Relaxed surfaces of FeBe12 (I4/mmm)

Miller indices refer to the conventional cell with roughly a = 7.2 Å, c = 4.1 Å. A slab's termination, or an adsorbate's site, needn't be the most stable one. Unless it was free, the lattice is the bulk crystal's, which may come from another functional.

A (100) slab (96 Be and 8 Fe atoms), relaxed in RPBE with the first 52 atoms held:
104
Lattice="8.2343 0 0 4.1171 7.2041 0 0 0 27.437" pbc="T T F"
Be 2.059 3.602 10.672
Be 6.176 3.602 10.672
Be 2.059 0 11.071
Be 6.176 0 11.071
Be 1.029 1.801 11.362
Be 3.088 1.801 11.362
Be 5.146 1.801 11.362
Be 7.205 1.801 11.362
Be 3.088 5.403 11.362
Be 5.146 5.403 11.362
Be 7.205 5.403 11.362
Be 9.264 5.403 11.362
Be 4.117 3.602 11.653
Be 8.234 3.602 11.653
Be 0 0 12.052
Be 4.117 0 12.052
Be 2.059 1.111 13.163
Be 6.176 1.111 13.163
Be 4.117 2.092 13.163
Be 8.234 2.092 13.163
Fe 2.059 3.602 13.163
Fe 6.176 3.602 13.163
Be 4.117 5.112 13.163
Be 8.234 5.112 13.163
Be 6.176 6.093 13.163
Be 10.293 6.093 13.163
Be 0 0 14.274
Be 4.117 0 14.274
Be 4.117 3.602 14.673
Be 8.234 3.602 14.673
Be 1.029 1.801 14.964
Be 3.088 1.801 14.964
Be 5.146 1.801 14.964
Be 7.205 1.801 14.964
Be 3.088 5.403 14.964
Be 5.146 5.403 14.964
Be 7.205 5.403 14.964
Be 9.264 5.403 14.964
Be 2.059 0 15.255
Be 6.176 0 15.255
Be 2.059 3.602 15.654
Be 6.176 3.602 15.654
Fe 0 0 16.765
Fe 4.117 0 16.765
Be 2.059 1.51 16.765
Be 6.176 1.51 16.765
Be 4.117 2.491 16.765
Be 8.234 2.491 16.765
Be 4.117 4.713 16.765
Be 8.234 4.713 16.765
Be 6.176 5.694 16.765
Be 10.293 5.694 16.765
Be 0 0 7.157
Be 4.117 0 7.157
Be 4.117 3.602 7.59
Be 8.234 3.602 7.59
Be 3.114 1.767 7.71
Be 5.12 1.767 7.71
Be 7.231 1.767 7.71
Be 9.237 1.767 7.71
Be 3.114 5.437 7.71
Be 5.12 5.437 7.71
Be 7.231 5.437 7.71
Be 9.237 5.437 7.71
Be 2.059 0 7.993
Be 6.176 0 7.993
Be 2.059 3.602 8.412
Be 6.176 3.602 8.412
Be 2.059 1.465 9.536
Be 6.176 1.465 9.536
Be 6.176 5.739 9.536
Be 10.293 5.739 9.536
Fe 0 0 9.646
Fe 4.117 0 9.646
Be 4.117 2.474 9.565
Be 8.234 2.474 9.565
Be 4.117 4.73 9.565
Be 8.234 4.73 9.565
Be 2.059 3.602 17.779
Be 6.176 3.602 17.779
Be 2.059 0 18.34
Be 6.176 0 18.34
Be 3.089 1.81 18.609
Be 5.145 1.81 18.609
Be 7.206 1.81 18.609
Be 9.262 1.81 18.609
Be 3.089 5.394 18.609
Be 5.145 5.394 18.609
Be 7.206 5.394 18.609
Be 9.262 5.394 18.609
Be 4.117 3.602 18.711
Be 8.234 3.602 18.711
Be 0 0 19.636
Be 4.117 0 19.636
Fe 2.059 3.602 19.932
Fe 6.176 3.602 19.932
Be 2.059 1.258 20.389
Be 6.176 1.258 20.389
Be 6.176 5.946 20.389
Be 10.293 5.946 20.389
Be 4.117 2.447 20.459
Be 8.234 2.447 20.459
Be 4.117 4.757 20.459
Be 8.234 4.757 20.459

A (100) slab with H added as an adsorbate (96 Be, 8 Fe and 1 H atoms), relaxed in RPBE with the first 78 atoms held:
105
Lattice="8.2343 0 0 4.1171 7.2041 0 0 0 27.437" pbc="T T F"
Be 0 0 5.907
Be 4.117 0 5.907
Be 4.117 3.602 6.34
Be 8.234 3.602 6.34
Be 3.114 1.767 6.46
Be 5.12 1.767 6.46
Be 7.231 1.767 6.46
Be 9.237 1.767 6.46
Be 3.114 5.437 6.46
Be 5.12 5.437 6.46
Be 7.231 5.437 6.46
Be 9.237 5.437 6.46
Be 2.059 0 6.743
Be 6.176 0 6.743
Be 2.059 3.602 7.162
Be 6.176 3.602 7.162
Be 2.059 1.465 8.286
Be 6.176 1.465 8.286
Be 4.117 2.474 8.315
Be 8.234 2.474 8.315
Be 4.117 4.73 8.315
Be 8.234 4.73 8.315
Be 6.176 5.739 8.286
Be 10.293 5.739 8.286
Fe 0 0 8.396
Fe 4.117 0 8.396
Be 2.059 3.602 9.422
Be 6.176 3.602 9.422
Be 2.059 0 9.821
Be 6.176 0 9.821
Be 1.029 1.801 10.112
Be 3.088 1.801 10.112
Be 5.146 1.801 10.112
Be 7.205 1.801 10.112
Be 3.088 5.403 10.112
Be 5.146 5.403 10.112
Be 7.205 5.403 10.112
Be 9.264 5.403 10.112
Be 4.117 3.602 10.403
Be 8.234 3.602 10.403
Be 0 0 10.802
Be 4.117 0 10.802
Be 2.059 1.111 11.913
Be 6.176 1.111 11.913
Be 4.117 2.092 11.913
Be 8.234 2.092 11.913
Fe 2.059 3.602 11.913
Fe 6.176 3.602 11.913
Be 4.117 5.112 11.913
Be 8.234 5.112 11.913
Be 6.176 6.093 11.913
Be 10.293 6.093 11.913
Be 0 0 13.024
Be 4.117 0 13.024
Be 4.117 3.602 13.423
Be 8.234 3.602 13.423
Be 1.029 1.801 13.714
Be 3.088 1.801 13.714
Be 5.146 1.801 13.714
Be 7.205 1.801 13.714
Be 3.088 5.403 13.714
Be 5.146 5.403 13.714
Be 7.205 5.403 13.714
Be 9.264 5.403 13.714
Be 2.059 0 14.005
Be 6.176 0 14.005
Be 2.059 3.602 14.404
Be 6.176 3.602 14.404
Fe 0 0 15.515
Fe 4.117 0 15.515
Be 2.059 1.51 15.515
Be 6.176 1.51 15.515
Be 4.117 2.491 15.515
Be 8.234 2.491 15.515
Be 4.117 4.713 15.515
Be 8.234 4.713 15.515
Be 6.176 5.694 15.515
Be 10.293 5.694 15.515
Be 6.175 3.606 16.524
Be 10.285 3.612 16.539
Be 2.064 0.007 17.108
Be 6.168 0.004 17.087
Be 9.253 5.41 17.32
Be 3.083 1.823 17.373
Be 5.143 1.816 17.356
Be 7.202 1.808 17.35
Be 9.262 1.816 17.368
Be 5.149 5.402 17.351
Be 7.206 5.397 17.359
Be 11.321 5.403 17.36
Be 4.113 3.609 17.459
Be 8.232 3.604 17.453
Be 0.005 0.003 18.386
Be 4.112 0.012 18.367
Fe 6.176 3.601 18.674
Fe 10.28 3.631 18.712
Be 2.058 1.27 19.14
Be 6.171 1.269 19.144
Be 6.178 5.92 19.143
Be 10.285 5.971 19.113
Be 8.204 2.426 19.194
Be 4.132 2.462 19.216
Be 8.211 4.738 19.206
Be 4.162 4.759 19.197
H 9.718 4.665 19.933

A (100) slab with H added as an adsorbate (96 Be, 8 Fe and 1 H atoms), relaxed in RPBE with the first 78 atoms held:
105
Lattice="8.2343 0 0 4.1171 7.2041 0 0 0 27.437" pbc="T T F"
Be 0 0 5.907
Be 4.117 0 5.907
Be 4.117 3.602 6.34
Be 8.234 3.602 6.34
Be 3.114 1.767 6.46
Be 5.12 1.767 6.46
Be 7.231 1.767 6.46
Be 9.237 1.767 6.46
Be 3.114 5.437 6.46
Be 5.12 5.437 6.46
Be 7.231 5.437 6.46
Be 9.237 5.437 6.46
Be 2.059 0 6.743
Be 6.176 0 6.743
Be 2.059 3.602 7.162
Be 6.176 3.602 7.162
Be 2.059 1.465 8.286
Be 6.176 1.465 8.286
Be 4.117 2.474 8.315
Be 8.234 2.474 8.315
Be 4.117 4.73 8.315
Be 8.234 4.73 8.315
Be 6.176 5.739 8.286
Be 10.293 5.739 8.286
Fe 0 0 8.396
Fe 4.117 0 8.396
Be 2.059 3.602 9.422
Be 6.176 3.602 9.422
Be 2.059 0 9.821
Be 6.176 0 9.821
Be 1.029 1.801 10.112
Be 3.088 1.801 10.112
Be 5.146 1.801 10.112
Be 7.205 1.801 10.112
Be 3.088 5.403 10.112
Be 5.146 5.403 10.112
Be 7.205 5.403 10.112
Be 9.264 5.403 10.112
Be 4.117 3.602 10.403
Be 8.234 3.602 10.403
Be 0 0 10.802
Be 4.117 0 10.802
Be 2.059 1.111 11.913
Be 6.176 1.111 11.913
Be 4.117 2.092 11.913
Be 8.234 2.092 11.913
Fe 2.059 3.602 11.913
Fe 6.176 3.602 11.913
Be 4.117 5.112 11.913
Be 8.234 5.112 11.913
Be 6.176 6.093 11.913
Be 10.293 6.093 11.913
Be 0 0 13.024
Be 4.117 0 13.024
Be 4.117 3.602 13.423
Be 8.234 3.602 13.423
Be 1.029 1.801 13.714
Be 3.088 1.801 13.714
Be 5.146 1.801 13.714
Be 7.205 1.801 13.714
Be 3.088 5.403 13.714
Be 5.146 5.403 13.714
Be 7.205 5.403 13.714
Be 9.264 5.403 13.714
Be 2.059 0 14.005
Be 6.176 0 14.005
Be 2.059 3.602 14.404
Be 6.176 3.602 14.404
Fe 0 0 15.515
Fe 4.117 0 15.515
Be 2.059 1.51 15.515
Be 6.176 1.51 15.515
Be 4.117 2.491 15.515
Be 8.234 2.491 15.515
Be 4.117 4.713 15.515
Be 8.234 4.713 15.515
Be 6.176 5.694 15.515
Be 10.293 5.694 15.515
Be 6.176 3.592 16.545
Be 10.293 3.612 16.545
Be 6.176 0 17.046
Be 2.059 0 17.051
Be 3.085 1.818 17.347
Be 9.267 1.818 17.347
Be 5.15 5.386 17.347
Be 7.202 5.386 17.347
Be 5.147 1.79 17.398
Be 7.205 1.79 17.398
Be 4.117 3.602 17.449
Be 8.234 3.602 17.449
Be 9.264 5.414 17.398
Be 11.322 5.414 17.398
Be 0.082 0 18.256
Be 4.035 0 18.256
Fe 6.176 3.599 18.705
Fe 10.293 3.605 18.705
Be 2.059 1.235 19.115
Be 6.176 5.969 19.115
Be 6.176 1.152 19.189
Be 4.093 2.465 19.198
Be 8.258 2.465 19.198
Be 4.141 4.739 19.198
Be 8.211 4.739 19.198
Be 10.293 6.052 19.189
H 6.176 0 20.131

A (100) slab with H added as an adsorbate (96 Be, 8 Fe and 1 H atoms), relaxed in RPBE with the first 78 atoms held:
105
Lattice="8.2343 0 0 4.1171 7.2041 0 0 0 27.437" pbc="T T F"
Be 0 0 5.907
Be 4.117 0 5.907
Be 4.117 3.602 6.34
Be 8.234 3.602 6.34
Be 3.114 1.767 6.46
Be 5.12 1.767 6.46
Be 7.231 1.767 6.46
Be 9.237 1.767 6.46
Be 3.114 5.437 6.46
Be 5.12 5.437 6.46
Be 7.231 5.437 6.46
Be 9.237 5.437 6.46
Be 2.059 0 6.743
Be 6.176 0 6.743
Be 2.059 3.602 7.162
Be 6.176 3.602 7.162
Be 2.059 1.465 8.286
Be 6.176 1.465 8.286
Be 4.117 2.474 8.315
Be 8.234 2.474 8.315
Be 4.117 4.73 8.315
Be 8.234 4.73 8.315
Be 6.176 5.739 8.286
Be 10.293 5.739 8.286
Fe 0 0 8.396
Fe 4.117 0 8.396
Be 2.059 3.602 9.422
Be 6.176 3.602 9.422
Be 2.059 0 9.821
Be 6.176 0 9.821
Be 1.029 1.801 10.112
Be 3.088 1.801 10.112
Be 5.146 1.801 10.112
Be 7.205 1.801 10.112
Be 3.088 5.403 10.112
Be 5.146 5.403 10.112
Be 7.205 5.403 10.112
Be 9.264 5.403 10.112
Be 4.117 3.602 10.403
Be 8.234 3.602 10.403
Be 0 0 10.802
Be 4.117 0 10.802
Be 2.059 1.111 11.913
Be 6.176 1.111 11.913
Be 4.117 2.092 11.913
Be 8.234 2.092 11.913
Fe 2.059 3.602 11.913
Fe 6.176 3.602 11.913
Be 4.117 5.112 11.913
Be 8.234 5.112 11.913
Be 6.176 6.093 11.913
Be 10.293 6.093 11.913
Be 0 0 13.024
Be 4.117 0 13.024
Be 4.117 3.602 13.423
Be 8.234 3.602 13.423
Be 1.029 1.801 13.714
Be 3.088 1.801 13.714
Be 5.146 1.801 13.714
Be 7.205 1.801 13.714
Be 3.088 5.403 13.714
Be 5.146 5.403 13.714
Be 7.205 5.403 13.714
Be 9.264 5.403 13.714
Be 2.059 0 14.005
Be 6.176 0 14.005
Be 2.059 3.602 14.404
Be 6.176 3.602 14.404
Fe 0 0 15.515
Fe 4.117 0 15.515
Be 2.059 1.51 15.515
Be 6.176 1.51 15.515
Be 4.117 2.491 15.515
Be 8.234 2.491 15.515
Be 4.117 4.713 15.515
Be 8.234 4.713 15.515
Be 6.176 5.694 15.515
Be 10.293 5.694 15.515
Be 6.176 3.605 16.525
Be 10.293 3.614 16.535
Be 2.059 0.007 17.109
Be 6.176 0.005 17.085
Be 3.094 5.406 17.341
Be 9.258 5.406 17.341
Be 3.087 1.819 17.371
Be 5.146 1.813 17.354
Be 7.205 1.813 17.354
Be 9.265 1.819 17.371
Be 5.149 5.4 17.351
Be 7.203 5.4 17.351
Be 4.115 3.607 17.455
Be 8.236 3.607 17.455
Be 0.004 0.006 18.375
Be 4.113 0.006 18.375
Fe 6.176 3.603 18.677
Fe 10.293 3.635 18.709
Be 2.059 1.287 19.145
Be 6.176 1.277 19.147
Be 6.176 5.911 19.143
Be 10.293 5.976 19.103
Be 4.138 2.449 19.208
Be 8.214 2.449 19.208
Be 4.157 4.742 19.197
Be 8.194 4.742 19.197
H 10.293 4.681 19.998

A (100) slab with OH added as an adsorbate (96 Be, 8 Fe, 1 H and 1 O atoms), relaxed in RPBE with the first 78 atoms held:
106
Lattice="8.2343 0 0 4.1171 7.2041 0 0 0 27.437" pbc="T T F"
Be 0 0 5.907
Be 4.117 0 5.907
Be 4.117 3.602 6.34
Be 8.234 3.602 6.34
Be 3.114 1.767 6.46
Be 5.12 1.767 6.46
Be 7.231 1.767 6.46
Be 9.237 1.767 6.46
Be 3.114 5.437 6.46
Be 5.12 5.437 6.46
Be 7.231 5.437 6.46
Be 9.237 5.437 6.46
Be 2.059 0 6.743
Be 6.176 0 6.743
Be 2.059 3.602 7.162
Be 6.176 3.602 7.162
Be 2.059 1.465 8.286
Be 6.176 1.465 8.286
Be 4.117 2.474 8.315
Be 8.234 2.474 8.315
Be 4.117 4.73 8.315
Be 8.234 4.73 8.315
Be 6.176 5.739 8.286
Be 10.293 5.739 8.286
Fe 0 0 8.396
Fe 4.117 0 8.396
Be 2.059 3.602 9.422
Be 6.176 3.602 9.422
Be 2.059 0 9.821
Be 6.176 0 9.821
Be 1.029 1.801 10.112
Be 3.088 1.801 10.112
Be 5.146 1.801 10.112
Be 7.205 1.801 10.112
Be 3.088 5.403 10.112
Be 5.146 5.403 10.112
Be 7.205 5.403 10.112
Be 9.264 5.403 10.112
Be 4.117 3.602 10.403
Be 8.234 3.602 10.403
Be 0 0 10.802
Be 4.117 0 10.802
Be 2.059 1.111 11.913
Be 6.176 1.111 11.913
Be 4.117 2.092 11.913
Be 8.234 2.092 11.913
Fe 2.059 3.602 11.913
Fe 6.176 3.602 11.913
Be 4.117 5.112 11.913
Be 8.234 5.112 11.913
Be 6.176 6.093 11.913
Be 10.293 6.093 11.913
Be 0 0 13.024
Be 4.117 0 13.024
Be 4.117 3.602 13.423
Be 8.234 3.602 13.423
Be 1.029 1.801 13.714
Be 3.088 1.801 13.714
Be 5.146 1.801 13.714
Be 7.205 1.801 13.714
Be 3.088 5.403 13.714
Be 5.146 5.403 13.714
Be 7.205 5.403 13.714
Be 9.264 5.403 13.714
Be 2.059 0 14.005
Be 6.176 0 14.005
Be 2.059 3.602 14.404
Be 6.176 3.602 14.404
Fe 0 0 15.515
Fe 4.117 0 15.515
Be 2.059 1.51 15.515
Be 6.176 1.51 15.515
Be 4.117 2.491 15.515
Be 8.234 2.491 15.515
Be 4.117 4.713 15.515
Be 8.234 4.713 15.515
Be 6.176 5.694 15.515
Be 10.293 5.694 15.515
Be 6.177 3.583 16.542
Be 10.294 3.622 16.542
Be 2.062 0 17.03
Be 6.173 0 17.036
Be 3.084 1.82 17.341
Be 9.267 1.822 17.339
Be 5.15 5.382 17.339
Be 7.201 5.384 17.341
Be 5.147 1.78 17.427
Be 7.206 1.782 17.417
Be 4.117 3.601 17.435
Be 8.234 3.603 17.435
Be 9.264 5.424 17.427
Be 11.324 5.422 17.417
Be 0.139 0 18.198
Be 3.987 0 18.203
Fe 6.175 3.585 18.703
Fe 10.292 3.618 18.703
Be 2.053 1.225 19.101
Be 6.17 5.979 19.101
Be 4.054 2.487 19.192
Be 8.293 2.486 19.189
Be 4.176 4.718 19.189
Be 8.171 4.717 19.192
Be 6.17 1.31 19.345
Be 10.288 5.894 19.345
O 6.164 0 20.309
H 6.741 0 21.088

A (100) slab with OH added as an adsorbate (96 Be, 8 Fe, 1 H and 1 O atoms), relaxed in RPBE with the first 78 atoms held:
106
Lattice="8.2343 0 0 4.1171 7.2041 0 0 0 27.437" pbc="T T F"
Be 0 0 5.907
Be 4.117 0 5.907
Be 4.117 3.602 6.34
Be 8.234 3.602 6.34
Be 3.114 1.767 6.46
Be 5.12 1.767 6.46
Be 7.231 1.767 6.46
Be 9.237 1.767 6.46
Be 3.114 5.437 6.46
Be 5.12 5.437 6.46
Be 7.231 5.437 6.46
Be 9.237 5.437 6.46
Be 2.059 0 6.743
Be 6.176 0 6.743
Be 2.059 3.602 7.162
Be 6.176 3.602 7.162
Be 2.059 1.465 8.286
Be 6.176 1.465 8.286
Be 4.117 2.474 8.315
Be 8.234 2.474 8.315
Be 4.117 4.73 8.315
Be 8.234 4.73 8.315
Be 6.176 5.739 8.286
Be 10.293 5.739 8.286
Fe 0 0 8.396
Fe 4.117 0 8.396
Be 2.059 3.602 9.422
Be 6.176 3.602 9.422
Be 2.059 0 9.821
Be 6.176 0 9.821
Be 1.029 1.801 10.112
Be 3.088 1.801 10.112
Be 5.146 1.801 10.112
Be 7.205 1.801 10.112
Be 3.088 5.403 10.112
Be 5.146 5.403 10.112
Be 7.205 5.403 10.112
Be 9.264 5.403 10.112
Be 4.117 3.602 10.403
Be 8.234 3.602 10.403
Be 0 0 10.802
Be 4.117 0 10.802
Be 2.059 1.111 11.913
Be 6.176 1.111 11.913
Be 4.117 2.092 11.913
Be 8.234 2.092 11.913
Fe 2.059 3.602 11.913
Fe 6.176 3.602 11.913
Be 4.117 5.112 11.913
Be 8.234 5.112 11.913
Be 6.176 6.093 11.913
Be 10.293 6.093 11.913
Be 0 0 13.024
Be 4.117 0 13.024
Be 4.117 3.602 13.423
Be 8.234 3.602 13.423
Be 1.029 1.801 13.714
Be 3.088 1.801 13.714
Be 5.146 1.801 13.714
Be 7.205 1.801 13.714
Be 3.088 5.403 13.714
Be 5.146 5.403 13.714
Be 7.205 5.403 13.714
Be 9.264 5.403 13.714
Be 2.059 0 14.005
Be 6.176 0 14.005
Be 2.059 3.602 14.404
Be 6.176 3.602 14.404
Fe 0 0 15.515
Fe 4.117 0 15.515
Be 2.059 1.51 15.515
Be 6.176 1.51 15.515
Be 4.117 2.491 15.515
Be 8.234 2.491 15.515
Be 4.117 4.713 15.515
Be 8.234 4.713 15.515
Be 6.176 5.694 15.515
Be 10.293 5.694 15.515
Be 6.195 3.607 16.532
Be 10.277 3.609 16.539
Be 2.065 0.005 17.093
Be 6.148 0.001 17.102
Be 5.141 1.821 17.34
Be 7.207 1.795 17.33
Be 5.145 5.398 17.336
Be 9.249 5.411 17.329
Be 3.073 1.836 17.355
Be 9.264 1.809 17.358
Be 4.113 3.602 17.447
Be 7.213 5.397 17.39
Be 11.312 5.393 17.397
Be 8.234 3.602 17.493
Be 4.075 0.058 18.254
Be 0.01 0 18.406
Fe 2.076 3.567 18.701
Fe 6.179 3.59 18.69
Be 2.074 1.227 19.123
Be 6.172 1.289 19.119
Be 6.141 5.948 19.131
Be 8.202 2.336 19.168
Be 4.129 2.435 19.207
Be 4.215 4.729 19.177
Be 10.308 6.003 19.188
Be 8.128 4.668 19.339
O 9.433 5.1 20.235
H 9.643 4.845 21.145

A (100) slab (96 Be and 8 Fe atoms), relaxed in r2SCAN with the first 40 atoms held:
104
Lattice="8.2014 0 0 4.1007 7.1809 0 0 0 27.3938" pbc="T T F"
Be 2.05 0 11.077
Be 6.151 0 11.077
Be 1.025 1.795 11.348
Be 3.076 1.795 11.348
Be 5.126 1.795 11.348
Be 7.176 1.795 11.348
Be 3.076 5.386 11.348
Be 5.126 5.386 11.348
Be 7.176 5.386 11.348
Be 9.227 5.386 11.348
Be 4.101 3.59 11.618
Be 8.201 3.59 11.618
Be 0 0 12.035
Be 4.101 0 12.035
Be 2.05 1.108 13.143
Be 6.151 1.108 13.143
Be 4.101 2.066 13.143
Be 8.201 2.066 13.143
Fe 2.05 3.59 13.143
Fe 6.151 3.59 13.143
Be 4.101 5.115 13.143
Be 8.201 5.115 13.143
Be 6.151 6.073 13.143
Be 10.252 6.073 13.143
Be 0 0 14.251
Be 4.101 0 14.251
Be 4.101 3.59 14.667
Be 8.201 3.59 14.667
Be 1.025 1.795 14.938
Be 3.076 1.795 14.938
Be 5.126 1.795 14.938
Be 7.176 1.795 14.938
Be 3.076 5.386 14.938
Be 5.126 5.386 14.938
Be 7.176 5.386 14.938
Be 9.227 5.386 14.938
Be 2.05 0 15.209
Be 6.151 0 15.209
Be 2.05 3.59 15.625
Be 6.151 3.59 15.625
Be 0 0 7.181
Be 4.101 0 7.181
Be 4.101 3.59 7.609
Be 8.201 3.59 7.609
Be 3.105 1.761 7.718
Be 5.1 1.763 7.713
Be 7.205 1.761 7.718
Be 9.201 1.763 7.713
Be 3.101 5.418 7.713
Be 5.097 5.42 7.718
Be 7.202 5.418 7.713
Be 9.197 5.42 7.718
Be 2.05 0 7.98
Be 6.151 0 7.98
Be 2.05 3.59 8.391
Be 6.151 3.59 8.391
Be 2.05 1.472 9.53
Be 6.151 1.472 9.53
Be 6.152 5.709 9.53
Be 10.252 5.709 9.53
Be 4.099 2.475 9.559
Be 8.2 2.475 9.559
Be 4.102 4.706 9.559
Be 8.203 4.706 9.559
Fe 0 0 9.653
Fe 4.101 0 9.653
Be 2.05 3.59 10.62
Be 6.151 3.59 10.62
Fe 0 0 16.705
Fe 4.101 0 16.705
Be 4.105 2.471 16.744
Be 8.206 2.471 16.744
Be 4.097 4.71 16.744
Be 8.197 4.71 16.744
Be 2.049 1.433 16.768
Be 6.15 1.433 16.768
Be 6.152 5.748 16.768
Be 10.253 5.748 16.768
Be 2.05 3.59 17.728
Be 6.151 3.59 17.728
Be 2.05 0 18.414
Be 6.151 0 18.414
Be 3.077 1.812 18.602
Be 5.134 1.819 18.606
Be 7.178 1.812 18.602
Be 9.235 1.819 18.606
Be 3.068 5.362 18.606
Be 5.124 5.369 18.602
Be 7.168 5.362 18.606
Be 9.225 5.369 18.602
Be 4.101 3.59 18.672
Be 8.201 3.59 18.672
Be 0 0 19.646
Be 4.101 0 19.646
Fe 2.05 3.59 19.934
Fe 6.151 3.59 19.934
Be 2.057 1.211 20.363
Be 6.157 1.211 20.363
Be 4.097 2.435 20.432
Be 8.197 2.435 20.432
Be 4.105 4.746 20.432
Be 8.205 4.746 20.432
Be 6.145 5.969 20.363
Be 10.246 5.969 20.363

A (101) slab (144 Be and 12 Fe atoms), relaxed in r2SCAN with the first 60 atoms held:
156
Lattice="8.2693 0 0 0 14.3619 0 0 0 24.8229" pbc="T T F"
Be 5.929 0 10.631
Be 1.794 3.59 10.631
Be 5.929 7.181 10.631
Be 1.794 10.771 10.631
Be 2.156 0 10.838
Be 6.29 3.59 10.838
Be 2.156 7.181 10.838
Be 6.29 10.771 10.838
Be 7.253 1.525 11.387
Be 1.051 1.795 11.387
Be 5.185 1.795 11.387
Be 3.118 2.066 11.387
Be 3.118 5.115 11.387
Be 1.051 5.386 11.387
Be 5.185 5.386 11.387
Be 7.253 5.656 11.387
Be 7.253 8.706 11.387
Be 1.051 8.976 11.387
Be 5.185 8.976 11.387
Be 3.118 9.247 11.387
Be 3.118 12.296 11.387
Be 1.051 12.567 11.387
Be 5.185 12.567 11.387
Be 7.253 12.837 11.387
Be 4.08 0 11.937
Be 8.215 3.59 11.937
Be 4.08 7.181 11.937
Be 8.215 10.771 11.937
Be 0.307 0 12.143
Be 4.442 3.59 12.143
Be 0.307 7.181 12.143
Be 4.442 10.771 12.143
Fe 6.236 0 13.167
Be 2.101 1.108 13.167
Be 0.034 1.795 13.167
Be 4.168 1.795 13.167
Be 6.236 2.482 13.167
Fe 2.101 3.59 13.167
Be 6.236 4.699 13.167
Be 0.034 5.386 13.167
Be 4.168 5.386 13.167
Be 2.101 6.073 13.167
Fe 6.236 7.181 13.167
Be 2.101 8.289 13.167
Be 0.034 8.976 13.167
Be 4.168 8.976 13.167
Be 6.236 9.663 13.167
Fe 2.101 10.771 13.167
Be 6.236 11.88 13.167
Be 0.034 12.567 13.167
Be 4.168 12.567 13.167
Be 2.101 13.254 13.167
Be 3.895 0 14.192
Be 8.03 3.59 14.192
Be 3.895 7.181 14.192
Be 8.03 10.771 14.192
Be 0.122 0 14.398
Be 4.257 3.59 14.398
Be 0.122 7.181 14.398
Be 4.257 10.771 14.398
Be 8.253 7.172 7.333
Be 4.119 10.78 7.333
Be 4.105 0.153 7.439
Be 8.239 3.437 7.439
Be 4.129 7.022 7.523
Be 8.263 10.93 7.523
Be 1.006 5.399 7.742
Be 1.001 8.945 7.736
Be 5.136 9.007 7.736
Be 5.141 12.553 7.742
Be 1.015 1.535 7.837
Be 5.149 2.055 7.837
Be 5.145 5.09 7.844
Be 7.267 5.382 7.775
Be 3.134 8.992 7.753
Be 7.269 8.96 7.753
Be 3.132 12.57 7.775
Be 1.01 12.862 7.844
Be 7.26 1.555 7.863
Be 3.125 2.035 7.863
Be 3.13 5.113 7.864
Be 7.264 12.839 7.864
Be 6.145 7.155 8.323
Be 2.01 10.797 8.323
Be 2.141 7.159 8.377
Be 6.276 10.793 8.377
Be 5.927 0.028 8.492
Be 1.793 3.563 8.492
Be 2.329 0.023 8.583
Be 6.464 3.567 8.583
Fe 0.005 0.008 9.576
Be 4.121 1.129 9.631
Be 2.062 1.801 9.606
Be 6.196 1.79 9.606
Be 8.255 2.461 9.631
Fe 4.14 3.582 9.576
Be 8.254 4.626 9.626
Be 2.02 5.401 9.582
Be 6.228 5.398 9.588
Be 4.117 6.02 9.622
Be 4.111 8.236 9.608
Be 2.049 8.969 9.56
Be 6.184 8.983 9.56
Be 8.246 9.716 9.608
Be 8.251 11.933 9.622
Be 2.093 12.554 9.588
Be 6.154 12.551 9.582
Be 4.12 13.327 9.626
Fe 0.015 7.152 9.655
Fe 4.15 10.8 9.655
Be 5.245 1.486 14.978
Be 3.155 1.754 14.971
Be 7.289 1.836 14.971
Be 1.11 2.105 14.979
Be 1.121 5.048 14.961
Be 7.313 5.344 15.021
Be 3.156 5.403 14.96
Be 5.247 5.713 14.984
Be 5.253 8.618 14.984
Be 3.175 8.965 15.013
Be 7.309 8.988 15.014
Be 1.119 9.334 14.983
Be 1.112 12.239 14.984
Be 7.29 12.549 14.96
Be 3.178 12.609 15.022
Be 5.256 12.904 14.961
Be 2.004 7.182 15.458
Be 6.138 10.771 15.458
Be 1.97 0.012 15.587
Be 6.105 3.578 15.587
Be 6.606 0.016 15.795
Be 2.471 3.574 15.795
Be 6.609 7.157 15.838
Be 2.474 10.795 15.838
Fe 4.163 0.046 16.484
Fe 0.028 3.545 16.485
Be 0.125 1.087 16.607
Be 4.26 2.503 16.608
Be 4.27 4.672 16.573
Fe 4.022 7.155 16.577
Fe 8.157 10.798 16.577
Be 0.135 13.28 16.573
Be 0.183 6.078 16.686
Be 0.186 8.274 16.692
Be 4.321 9.678 16.693
Be 4.318 11.874 16.686
Be 2.204 1.752 16.85
Be 6.338 1.838 16.85
Be 2.199 5.33 16.861
Be 6.343 5.294 16.862
Be 6.325 8.936 16.872
Be 2.19 9.016 16.872
Be 6.334 12.623 16.861
Be 2.208 12.658 16.862
Be 1.836 7.173 17.637
Be 5.971 10.779 17.637
